Relaxed point defects in Hf3C2O (C2/m)

Each is one defect in a periodic cell, named by the atoms that it adds and removes. Nearby atoms may have rearranged, and its site needn't be the most stable one. Unless it was free, the lattice is the bulk crystal's, which may come from another functional.

One interstitial O atom (C24Hf36O13), relaxed in r2SCAN with the lattice free:
73
Lattice="-1.4866 4.9084 -8.359 -1.4866 -4.9084 -8.359 -10.9182 0 -0.0411" pbc="T T T"
C -3.221 0.004 -16.696
Hf -7.043 0.004 -15.999
O -10.721 0.004 -15.144
Hf -3.885 0.004 -14.589
C -7.919 0.004 -13.975
Hf -11.898 0.004 -13.259
Hf -6.442 -1.632 -13.199
Hf -6.442 1.641 -13.199
C -10.405 -1.624 -12.586
C -4.954 0.004 -12.568
C -10.405 1.633 -12.586
Hf -3.456 -1.63 -11.936
Hf -8.894 0.004 -11.928
Hf -3.456 1.639 -11.936
C -7.406 -1.623 -11.152
C -1.99 0.004 -11.154
C -7.406 1.631 -11.152
Hf -11.478 -1.622 -10.586
Hf -11.478 1.631 -10.586
Hf -6 -3.26 -10.54
Hf -5.979 0.004 -10.528
Hf -6 3.268 -10.54
O -9.874 -2.807 -9.854
O -9.874 2.816 -9.855
O -4.462 -1.638 -9.69
O -9.895 0.004 -9.714
O -4.462 1.647 -9.69
Hf -2.864 -3.246 -9.121
Hf -8.272 -1.611 -9.124
Hf -2.839 0.004 -9.118
Hf -8.272 1.62 -9.124
Hf -2.864 3.255 -9.121
C -6.923 -3.274 -8.383
C -1.498 -1.633 -8.379
C -6.911 0.004 -8.372
C -1.498 1.642 -8.379
C -6.923 3.283 -8.383
Hf -11.052 -3.289 -7.761
Hf -11.052 3.298 -7.761
Hf -11.059 0.004 -7.704
Hf -5.581 -1.63 -7.639
Hf -5.581 1.639 -7.639
O -3.987 -3.229 -7.072
O -9.439 -1.642 -7.093
O -3.962 0.004 -7.085
O -9.439 1.651 -7.093
O -3.987 3.237 -7.072
Hf -7.864 -3.28 -6.225
Hf -2.419 -1.638 -6.231
Hf -7.864 0.004 -6.232
Hf -2.419 1.646 -6.231
Hf -7.864 3.289 -6.225
C -11.901 -3.263 -5.687
C -11.917 0.004 -5.671
C -11.901 3.271 -5.687
C -6.446 -1.629 -5.613
C -6.446 1.638 -5.613
Hf -10.422 -1.636 -4.889
Hf -10.422 1.645 -4.889
Hf -4.971 0.004 -4.827
C -3.465 -1.627 -4.21
C -8.941 0.004 -4.205
C -3.465 1.636 -4.21
Hf -7.436 -1.648 -3.551
Hf -1.982 0.004 -3.581
Hf -7.436 1.657 -3.551
C -0.497 -1.634 -2.801
C -5.933 0.004 -2.771
C -0.497 1.643 -2.801
Hf -10.04 0.004 -2.203
O -3.001 0.004 -1.345
Hf -6.773 0.004 -0.736
O -8.811 0.004 -0.521
